Relaxed structures from a DFT study of CH2C adsorbed on Rh(111) precovered with 6.0 CO per nm²

They can include metastable forms and reference structures, such as a clean host or a free molecule. Learned potentials proposed many of the starting structures, and made any amorphous part.

A slab (C8H2O6Rh64), relaxed in rev-vdW-DF2 with the first 32 atoms held:
80
Lattice="10.7803 0 0 -5.3901 9.336 0 0 0 22.5" pbc="T T F"
Rh 0 1.556 6
Rh 2.695 1.556 6
Rh 5.39 1.556 6
Rh 8.085 1.556 6
Rh -1.347 3.89 6
Rh 1.347 3.89 6
Rh 4.043 3.89 6
Rh 6.738 3.89 6
Rh -2.695 6.224 6
Rh 0 6.224 6
Rh 2.695 6.224 6
Rh 5.39 6.224 6
Rh -4.043 8.558 6
Rh -1.348 8.558 6
Rh 1.348 8.558 6
Rh 4.043 8.558 6
Rh 1.347 0.778 8.2
Rh 4.043 0.778 8.2
Rh 6.738 0.778 8.2
Rh 9.433 0.778 8.2
Rh 0 3.112 8.2
Rh 2.695 3.112 8.2
Rh 5.39 3.112 8.2
Rh 8.085 3.112 8.2
Rh -1.347 5.446 8.2
Rh 1.347 5.446 8.2
Rh 4.043 5.446 8.2
Rh 6.738 5.446 8.2
Rh -2.695 7.78 8.2
Rh 0 7.78 8.2
Rh 2.695 7.78 8.2
Rh 5.39 7.78 8.2
Rh 2.69 0.004 10.372
Rh 5.384 0.008 10.375
Rh 8.078 0.001 10.366
Rh 10.765 0.003 10.352
Rh -1.349 2.335 10.379
Rh 1.343 2.332 10.371
Rh 4.052 2.337 10.35
Rh 6.736 2.344 10.361
Rh 0.001 4.668 10.362
Rh 2.693 4.671 10.371
Rh 5.393 4.668 10.372
Rh 8.08 4.667 10.362
Rh -1.353 7.006 10.365
Rh 1.344 7.002 10.377
Rh 4.031 7.001 10.37
Rh 6.735 7.001 10.366
Rh 0.023 1.527 12.522
Rh 2.634 1.55 12.609
Rh 5.358 1.582 12.606
Rh 1.292 3.894 12.576
Rh 6.774 3.877 12.57
Rh -2.747 6.247 12.59
Rh 2.714 6.209 12.588
Rh -1.343 8.548 12.571
Rh -4.078 8.579 12.585
Rh 4.012 8.596 12.588
Rh 8.064 1.565 12.677
Rh -1.365 3.896 12.676
Rh 4.027 3.915 12.669
Rh -0.014 6.234 12.663
Rh 5.364 6.225 12.672
Rh 1.328 8.562 12.663
C 4.054 2.326 13.857
C -4.027 7.032 14.015
C 8.064 3.148 14.089
C 0.026 4.652 14.056
C 3.993 5.457 14.095
C -0.07 7.801 14.068
C 2.721 9.315 14.062
C 3.166 1.812 14.803
O 0.141 4.594 15.231
O -3.944 7.11 15.193
O -0.179 7.877 15.241
O 2.8 9.256 15.238
H 3.363 0.845 15.279
H 2.479 2.481 15.333
O 7.946 3.204 15.26
O 3.897 5.508 15.269

A slab (C8H2O6Rh64), relaxed in rev-vdW-DF2 with the first 32 atoms held:
80
Lattice="10.7803 0 0 -5.3901 9.336 0 0 0 22.5" pbc="T T F"
Rh 0 1.556 6
Rh 2.695 1.556 6
Rh 5.39 1.556 6
Rh 8.085 1.556 6
Rh -1.347 3.89 6
Rh 1.347 3.89 6
Rh 4.043 3.89 6
Rh 6.738 3.89 6
Rh -2.695 6.224 6
Rh 0 6.224 6
Rh 2.695 6.224 6
Rh 5.39 6.224 6
Rh -4.043 8.558 6
Rh -1.348 8.558 6
Rh 1.348 8.558 6
Rh 4.043 8.558 6
Rh 1.347 0.778 8.2
Rh 4.043 0.778 8.2
Rh 6.738 0.778 8.2
Rh 9.433 0.778 8.2
Rh 0 3.112 8.2
Rh 2.695 3.112 8.2
Rh 5.39 3.112 8.2
Rh 8.085 3.112 8.2
Rh -1.347 5.446 8.2
Rh 1.347 5.446 8.2
Rh 4.043 5.446 8.2
Rh 6.738 5.446 8.2
Rh -2.695 7.78 8.2
Rh 0 7.78 8.2
Rh 2.695 7.78 8.2
Rh 5.39 7.78 8.2
Rh 4.036 7.007 10.344
Rh -1.351 2.339 10.375
Rh 1.347 2.331 10.369
Rh 4.044 2.333 10.354
Rh 6.732 2.343 10.35
Rh -2.698 4.672 10.364
Rh 0.001 4.674 10.358
Rh 2.684 4.667 10.364
Rh 5.4 4.671 10.363
Rh -4.044 7.013 10.386
Rh -1.354 7.016 10.356
Rh 1.335 7.019 10.395
Rh -2.706 9.331 10.399
Rh -0.01 9.334 10.38
Rh 2.697 9.334 10.362
Rh 5.379 9.335 10.362
Rh 4.025 8.521 12.511
Rh 2.656 1.549 12.607
Rh -0.01 1.566 12.601
Rh 5.406 1.561 12.606
Rh 8.058 1.563 12.587
Rh -1.358 3.874 12.59
Rh 1.326 3.92 12.573
Rh 4.033 3.927 12.603
Rh 6.736 3.92 12.582
Rh 2.702 6.224 12.599
Rh 5.355 6.224 12.597
Rh -1.362 8.546 12.571
Rh -2.704 6.223 12.661
Rh -0.011 6.223 12.668
Rh -4.096 8.6 12.694
Rh 1.366 8.605 12.69
C 4.091 2.388 13.806
C 9.421 2.346 13.97
C 1.357 5.393 14.029
C 6.728 5.402 14.029
C -1.364 7.008 14.045
C -4.377 8.723 14.513
C 1.477 8.846 14.52
C 3.212 1.905 14.779
O 9.415 2.335 15.157
O 1.451 5.346 15.208
O 6.623 5.372 15.206
O -1.367 7.171 15.219
H 3.433 0.969 15.304
H 2.519 2.588 15.284
O -4.528 8.798 15.653
O 1.535 8.976 15.662

A slab (C8H2O6Rh64), relaxed in rev-vdW-DF2 with the first 32 atoms held:
80
Lattice="10.7803 0 0 -5.3901 9.336 0 0 0 22.5" pbc="T T F"
Rh 0 1.556 6
Rh 2.695 1.556 6
Rh 5.39 1.556 6
Rh 8.085 1.556 6
Rh -1.347 3.89 6
Rh 1.347 3.89 6
Rh 4.043 3.89 6
Rh 6.738 3.89 6
Rh -2.695 6.224 6
Rh 0 6.224 6
Rh 2.695 6.224 6
Rh 5.39 6.224 6
Rh -4.043 8.558 6
Rh -1.348 8.558 6
Rh 1.348 8.558 6
Rh 4.043 8.558 6
Rh 1.347 0.778 8.2
Rh 4.043 0.778 8.2
Rh 6.738 0.778 8.2
Rh 9.433 0.778 8.2
Rh 0 3.112 8.2
Rh 2.695 3.112 8.2
Rh 5.39 3.112 8.2
Rh 8.085 3.112 8.2
Rh -1.347 5.446 8.2
Rh 1.347 5.446 8.2
Rh 4.043 5.446 8.2
Rh 6.738 5.446 8.2
Rh -2.695 7.78 8.2
Rh 0 7.78 8.2
Rh 2.695 7.78 8.2
Rh 5.39 7.78 8.2
Rh 2.691 0.007 10.363
Rh 5.383 0.012 10.394
Rh 8.077 0.007 10.366
Rh 10.775 0.006 10.359
Rh -1.348 2.334 10.368
Rh 1.346 2.331 10.365
Rh 4.041 2.337 10.37
Rh 6.737 2.335 10.37
Rh -2.69 4.674 10.364
Rh -0.003 4.668 10.378
Rh 2.681 4.673 10.364
Rh 5.385 4.665 10.368
Rh -1.343 6.997 10.369
Rh 1.341 6.998 10.37
Rh 4.04 6.992 10.352
Rh 6.739 6.991 10.352
Rh 5.377 6.297 12.516
Rh 2.678 1.519 12.583
Rh 8.089 1.515 12.582
Rh -0.006 1.573 12.568
Rh 5.383 1.561 12.633
Rh -2.732 6.19 12.583
Rh 2.711 6.19 12.584
Rh -0.013 6.259 12.581
Rh -4.063 8.534 12.583
Rh 4.05 8.533 12.585
Rh -1.357 3.883 12.667
Rh 1.339 3.883 12.662
Rh 4.037 3.899 12.686
Rh 6.724 3.895 12.674
Rh -1.355 8.542 12.665
Rh 1.339 8.538 12.66
C 5.382 3.15 13.92
C -2.753 9.325 14.002
C 2.74 9.321 14
C -0.015 3.07 14.075
C -2.69 4.677 14.066
C 2.668 4.68 14.071
C -0.007 7.735 14.08
C 5.381 2.128 14.857
O 2.56 0.062 15.182
O 8.204 0.058 15.181
O -0.012 2.941 15.246
O -2.693 4.798 15.241
O 2.663 4.799 15.246
H 4.452 1.821 15.349
H 6.31 1.82 15.35
O -0.009 7.65 15.256

A slab (C8H2O6Rh64), relaxed in rev-vdW-DF2 with the first 32 atoms held:
80
Lattice="10.7803 0 0 -5.3901 9.336 0 0 0 22.5" pbc="T T F"
Rh 0 1.556 6
Rh 2.695 1.556 6
Rh 5.39 1.556 6
Rh 8.085 1.556 6
Rh -1.347 3.89 6
Rh 1.347 3.89 6
Rh 4.043 3.89 6
Rh 6.738 3.89 6
Rh -2.695 6.224 6
Rh 0 6.224 6
Rh 2.695 6.224 6
Rh 5.39 6.224 6
Rh -4.043 8.558 6
Rh -1.348 8.558 6
Rh 1.348 8.558 6
Rh 4.043 8.558 6
Rh 1.347 0.778 8.2
Rh 4.043 0.778 8.2
Rh 6.738 0.778 8.2
Rh 9.433 0.778 8.2
Rh 0 3.112 8.2
Rh 2.695 3.112 8.2
Rh 5.39 3.112 8.2
Rh 8.085 3.112 8.2
Rh -1.347 5.446 8.2
Rh 1.347 5.446 8.2
Rh 4.043 5.446 8.2
Rh 6.738 5.446 8.2
Rh -2.695 7.78 8.2
Rh 0 7.78 8.2
Rh 2.695 7.78 8.2
Rh 5.39 7.78 8.2
Rh 4.044 2.335 10.346
Rh 2.685 0.011 10.372
Rh 5.38 0.005 10.365
Rh 8.078 0.006 10.365
Rh 10.766 0.004 10.367
Rh -1.34 2.329 10.403
Rh 1.337 2.33 10.392
Rh 6.744 2.343 10.36
Rh -0.002 4.665 10.362
Rh 2.684 4.664 10.358
Rh 5.397 4.664 10.358
Rh 8.085 4.666 10.365
Rh -4.043 7.008 10.368
Rh -1.35 7.007 10.36
Rh 1.343 7.002 10.377
Rh 4.031 7.01 10.356
Rh 2.742 6.198 12.523
Rh 2.669 1.551 12.621
Rh 5.377 1.574 12.583
Rh 1.326 3.917 12.575
Rh 4.027 3.946 12.607
Rh 6.752 3.892 12.582
Rh -2.738 6.247 12.588
Rh 5.346 6.223 12.596
Rh -1.34 8.548 12.567
Rh -4.056 8.568 12.594
Rh 4.002 8.556 12.583
Rh 0.023 1.527 12.69
Rh 8.053 1.563 12.664
Rh -1.367 3.906 12.668
Rh -0.01 6.235 12.67
Rh 1.324 8.557 12.662
C 4.112 2.395 13.815
C 0.03 4.69 14.05
C 6.728 7 13.972
C 8.038 3.178 14.074
C -0.077 7.802 14.07
C 2.66 9.276 14.053
C 0.112 1.337 14.525
C 3.259 1.89 14.797
O 7.944 3.209 15.249
O 0.147 4.602 15.224
O 6.712 7.023 15.157
O -0.193 7.887 15.242
O 2.756 9.239 15.23
H 3.494 0.942 15.295
H 2.575 2.559 15.329
O 0.163 1.235 15.669

A slab (C8H2O6Rh64), relaxed in rev-vdW-DF2 with the first 32 atoms held:
80
Lattice="10.7803 0 0 -5.3901 9.336 0 0 0 22.5" pbc="T T F"
Rh 0 1.556 6
Rh 2.695 1.556 6
Rh 5.39 1.556 6
Rh 8.085 1.556 6
Rh -1.347 3.89 6
Rh 1.347 3.89 6
Rh 4.043 3.89 6
Rh 6.738 3.89 6
Rh -2.695 6.224 6
Rh 0 6.224 6
Rh 2.695 6.224 6
Rh 5.39 6.224 6
Rh -4.043 8.558 6
Rh -1.348 8.558 6
Rh 1.348 8.558 6
Rh 4.043 8.558 6
Rh 1.347 0.778 8.2
Rh 4.043 0.778 8.2
Rh 6.738 0.778 8.2
Rh 9.433 0.778 8.2
Rh 0 3.112 8.2
Rh 2.695 3.112 8.2
Rh 5.39 3.112 8.2
Rh 8.085 3.112 8.2
Rh -1.347 5.446 8.2
Rh 1.347 5.446 8.2
Rh 4.043 5.446 8.2
Rh 6.738 5.446 8.2
Rh -2.695 7.78 8.2
Rh 0 7.78 8.2
Rh 2.695 7.78 8.2
Rh 5.39 7.78 8.2
Rh 6.745 2.344 10.341
Rh 4.045 6.995 10.35
Rh 2.689 0.001 10.367
Rh 5.379 0.008 10.376
Rh 8.085 0.008 10.363
Rh 10.771 0.004 10.357
Rh -1.345 2.339 10.38
Rh 1.353 2.331 10.386
Rh 4.047 2.336 10.352
Rh 0 4.67 10.363
Rh 2.689 4.665 10.369
Rh 5.383 4.664 10.377
Rh 8.074 4.669 10.368
Rh -1.35 6.995 10.377
Rh 1.341 6.999 10.37
Rh 6.734 6.999 10.37
Rh 5.343 6.235 12.527
Rh 2.671 1.511 12.613
Rh 8.052 1.541 12.59
Rh 0.007 1.563 12.58
Rh 5.404 1.587 12.594
Rh 6.749 3.884 12.573
Rh 2.71 6.207 12.586
Rh 0.005 6.263 12.583
Rh -1.342 8.549 12.591
Rh 4.047 8.547 12.581
Rh -4.061 8.563 12.595
Rh -1.355 3.898 12.67
Rh 1.306 3.912 12.66
Rh 4.04 3.904 12.709
Rh -2.739 6.229 12.723
Rh 1.344 8.56 12.66
C 4.103 2.284 13.859
C 8.123 0.001 14.009
C 0.008 7.784 14.038
C -0.02 3.114 14.072
C 8.08 4.625 14.074
C 2.634 4.796 14.06
C -3.345 7.517 14.161
C 3.249 1.702 14.796
O 8.221 0.055 15.186
H 3.507 0.736 15.244
O -0.002 2.969 15.243
O 7.945 4.517 15.241
O 2.625 4.866 15.241
O -0.093 7.745 15.216
O -3.363 7.624 15.329
H 2.532 2.309 15.358
